Relaxed crystal structures

NpPd3 (Pm-3m), relaxed in r2SCAN:
{"group": "Pm-3m", "cell": {"a": 4.134}, "sites": [["Np", "1a", 0, 0, 0], ["Pd", "3c", 0, 0.5, 0.5]]}

PdBe (Pm-3m), relaxed in r2SCAN:
{"group": "Pm-3m", "cell": {"a": 2.812}, "sites": [["Be", "1a", 0, 0, 0], ["Pd", "1b", 0.5, 0.5, 0.5]]}

MgPd (Pm-3m), relaxed in r2SCAN:
{"group": "Pm-3m", "cell": {"a": 3.155}, "sites": [["Mg", "1a", 0, 0, 0], ["Pd", "1b", 0.5, 0.5, 0.5]]}

MgPd (Pm-3m), relaxed in PBE:
{"group": "Pm-3m", "cell": {"a": 3.187}, "sites": [["Mg", "1a", 0, 0, 0], ["Pd", "1b", 0.5, 0.5, 0.5]]}

HfPd3 (Pm-3m), relaxed in r2SCAN:
{"group": "Pm-3m", "cell": {"a": 3.981}, "sites": [["Hf", "1a", 0, 0, 0], ["Pd", "3c", 0, 0.5, 0.5]]}

ThPd3 (Pm-3m), relaxed in r2SCAN:
{"group": "Pm-3m", "cell": {"a": 4.198}, "sites": [["Th", "1a", 0, 0, 0], ["Pd", "3c", 0, 0.5, 0.5]]}

Pd2HfIn (Fm-3m), relaxed in r2SCAN:
{"group": "Fm-3m", "cell": {"a": 6.546}, "sites": [["Hf", "4a", 0, 0, 0], ["In", "4b", 0.5, 0.5, 0.5], ["Pd", "8c", 0.25, 0.25, 0.25]]}

HfPd2Au (I4/mmm), relaxed in PBE:
{"group": "I4/mmm", "cell": {"a": 4.073, "c": 8.138}, "sites": [["Hf", "2a", 0, 0, 0], ["Au", "2b", 0, 0, 0.5], ["Pd", "4d", 0, 0.5, 0.25]]}

HfPd2Au (I4/mmm), relaxed in r2SCAN:
{"group": "I4/mmm", "cell": {"a": 4.04, "c": 8.076}, "sites": [["Hf", "2a", 0, 0, 0], ["Au", "2b", 0, 0, 0.5], ["Pd", "4d", 0, 0.5, 0.25]]}

HfPd2Au (Pmmn), relaxed in r2SCAN:
{"group": "Pmmn", "origin": 2, "cell": {"a": 5.688, "b": 4.712, "c": 4.935}, "sites": [["Hf", "2a", 0.25, 0.25, 0.6653], ["Au", "2b", 0.25, 0.75, 0.3275], ["Pd", "4f", -0.0004, 0.25, 0.1686]]}

HfPd2Ag (I4/mmm), relaxed in r2SCAN:
{"group": "I4/mmm", "cell": {"a": 4.084, "c": 7.882}, "sites": [["Hf", "2a", 0, 0, 0], ["Ag", "2b", 0, 0, 0.5], ["Pd", "4d", 0, 0.5, 0.25]]}

Hf2Pd3Au3 (P-4m2), relaxed in r2SCAN:
{"group": "P-4m2", "cell": {"a": 4.036, "c": 8.254}, "sites": [["Au", "1a", 0, 0, 0], ["Pd", "1b", 0.5, 0.5, 0], ["Pd", "1c", 0.5, 0.5, 0.5], ["Pd", "1d", 0, 0, 0.5], ["Hf", "2g", 0, 0.5, 0.2578], ["Au", "2g", 0, 0.5, 0.7466]]}

Hf2Pd3Au3 (Pmm2), relaxed in PBE:
{"group": "Pmm2", "cell": {"a": 5.668, "b": 4.836, "c": 5.046}, "sites": [["Hf", "1a", 0, 0, 0.665], ["Au", "1c", 0.5, 0, 0.6785], ["Pd", "2e", 0.2499, 0, 0.1865], ["Hf", "1d", 0.5, 0.5, 0.3661], ["Pd", "1b", 0, 0.5, 0.3698], ["Au", "2f", 0.2454, 0.5, 0.8692]]}

ZrPd2Au (I4/mmm), relaxed in PBE:
{"group": "I4/mmm", "cell": {"a": 4.089, "c": 8.163}, "sites": [["Zr", "2a", 0, 0, 0], ["Au", "2b", 0, 0, 0.5], ["Pd", "4d", 0, 0.5, 0.25]]}

NbPd3 (I4/mmm), relaxed in PBE:
{"group": "I4/mmm", "cell": {"a": 3.93, "c": 8.079}, "sites": [["Nb", "2a", 0, 0, 0], ["Pd", "2b", 0, 0, 0.5], ["Pd", "4d", 0, 0.5, 0.25]]}

ZrPd2Au (I4/mmm), relaxed in r2SCAN:
{"group": "I4/mmm", "cell": {"a": 4.06, "c": 8.109}, "sites": [["Zr", "2a", 0, 0, 0], ["Au", "2b", 0, 0, 0.5], ["Pd", "4d", 0, 0.5, 0.25]]}
